Relaxed crystal structures

TiNi2Zn (Fm-3m), relaxed in r2SCAN:
{"group": "Fm-3m", "cell": {"a": 5.812}, "sites": [["Ni", "8c", 0.25, 0.25, 0.25], ["Zn", "4a", 0, 0, 0], ["Ti", "4b", 0.5, 0.5, 0.5]]}

NbNi2Zn (Fm-3m), relaxed in r2SCAN:
{"group": "Fm-3m", "cell": {"a": 5.912}, "sites": [["Ni", "8c", 0.25, 0.25, 0.25], ["Zn", "4a", 0, 0, 0], ["Nb", "4b", 0.5, 0.5, 0.5]]}

TaNi2Zn (Fm-3m), relaxed in r2SCAN:
{"group": "Fm-3m", "cell": {"a": 5.899}, "sites": [["Ni", "8c", 0.25, 0.25, 0.25], ["Zn", "4a", 0, 0, 0], ["Ta", "4b", 0.5, 0.5, 0.5]]}

Nb2Ni3RhZn2 (Pn-3m), relaxed in r2SCAN:
{"group": "Pn-3m", "origin": 1, "cell": {"a": 5.994}, "sites": [["Rh", "2a", 0, 0, 0], ["Ni", "6d", 0, 0.5, 0.5], ["Nb", "4b", 0.25, 0.25, 0.25], ["Zn", "4c", 0.75, 0.75, 0.75]]}

Nb4Ni8Zn3Al (Pm-3m), relaxed in r2SCAN:
{"group": "Pm-3m", "cell": {"a": 5.921}, "sites": [["Al", "1a", 0, 0, 0], ["Zn", "3c", 0, 0.5, 0.5], ["Nb", "1b", 0.5, 0.5, 0.5], ["Nb", "3d", 0.5, 0, 0], ["Ni", "8g", 0.2484, 0.2484, 0.2484]]}

NbNi2Zn (Fm-3m), relaxed in revTPSS:
{"group": "Fm-3m", "cell": {"a": 5.886}, "sites": [["Ni", "8c", 0.25, 0.25, 0.25], ["Zn", "4a", 0, 0, 0], ["Nb", "4b", 0.5, 0.5, 0.5]]}

Ta3Co2Ni4Zn3 (P-3m1), relaxed in r2SCAN:
{"group": "P-3m1", "cell": {"a": 4.181, "c": 10.217}, "sites": [["Ta", "1a", 0, 0, 0], ["Ta", "2d", "1/3", "2/3", 0.3352], ["Zn", "1b", 0, 0, 0.5], ["Zn", "2d", "1/3", "2/3", 0.8352], ["Co", "2c", 0, 0, 0.2508], ["Ni", "2d", "1/3", "2/3", 0.0869], ["Ni", "2d", "1/3", "2/3", 0.5871]]}

TaNbNi4Zn2 (P4/mmm), relaxed in r2SCAN:
{"group": "P4/mmm", "cell": {"a": 4.175, "c": 5.909}, "sites": [["Nb", "1a", 0, 0, 0], ["Ta", "1d", 0.5, 0.5, 0.5], ["Zn", "1b", 0, 0, 0.5], ["Zn", "1c", 0.5, 0.5, 0], ["Ni", "4i", 0, 0.5, 0.2515]]}

NbNi2Zn (P63/mmc), relaxed in r2SCAN:
{"group": "P6_3/mmc", "cell": {"a": 4.015, "c": 7.606}, "sites": [["Nb", "2c", "1/3", "2/3", 0.25], ["Ni", "4f", "1/3", "2/3", 0.5882], ["Zn", "2a", 0, 0, 0]]}

NbNi2Zn (Pmmn), relaxed in r2SCAN:
{"group": "Pmmn", "origin": 2, "cell": {"a": 5.558, "b": 4.29, "c": 4.33}, "sites": [["Nb", "2a", 0.25, 0.25, 0.7038], ["Zn", "2b", 0.25, 0.75, 0.2819], ["Ni", "4f", 0.0012, 0.25, 0.1968]]}
